Relaxed point defects in HfNbC (Pmn21)

Each is one defect in a periodic cell, named by the atoms that it adds and removes. Nearby atoms may have rearranged, and its site needn't be the most stable one. Unless it was free, the lattice is the bulk crystal's, which may come from another functional.

Lu in place of one Hf atom (C16Hf15LuNb16), relaxed in r2SCAN:
48
Lattice="6.4926 -5.2116 -5.3775 6.4926 5.2116 -5.3775 6.4926 5.2116 5.3775" pbc="T T T"
Hf 11.348 -0.126 -8.085
C 9.739 -1.347 -7.098
Nb 8.127 -2.451 -6.099
Nb 8.111 2.722 -6.139
Nb 11.359 2.749 -6.114
Nb 14.612 2.749 -6.114
Hf 9.739 0.143 -5.405
Hf 12.985 0.157 -5.423
C 8.147 -3.829 -4.386
C 8.117 1.347 -4.407
C 11.36 1.357 -4.407
C 14.61 1.357 -4.407
Nb 6.493 -2.746 -3.422
Nb 6.493 2.433 -3.411
Nb 9.732 2.468 -3.431
Nb 12.985 2.454 -3.418
Hf 4.862 -0.151 -2.72
Hf 8.123 -0.151 -2.72
Hf 11.362 -0.159 -2.739
Hf 8.13 5.086 -2.708
Hf 11.364 5.065 -2.717
Hf 14.606 5.065 -2.717
C 6.493 -1.351 -1.719
C 3.239 -1.347 -1.703
C 9.746 -1.347 -1.703
C 6.493 3.867 -1.74
C 9.739 3.864 -1.72
C 12.985 3.852 -1.718
Nb 11.367 7.933 -0.762
Nb 4.872 2.756 -0.741
Nb 8.113 2.756 -0.741
Nb 11.351 2.761 -0.722
Hf 6.493 0.144 -0.042
Lu 12.985 0.119 -0.037
Hf 3.252 0.154 -0.025
Hf 9.733 0.154 -0.025
Hf 9.739 5.355 -0.027
Hf 12.985 5.352 -0.029
C 4.87 1.347 0.962
C 8.115 1.347 0.962
C 11.33 1.383 0.992
C 11.361 6.559 0.971
Nb 6.493 2.449 1.918
Nb 9.746 7.679 1.947
Nb 3.269 2.48 1.956
Nb 9.716 2.48 1.956
Hf 8.116 5.053 2.639
C 6.493 3.814 3.613
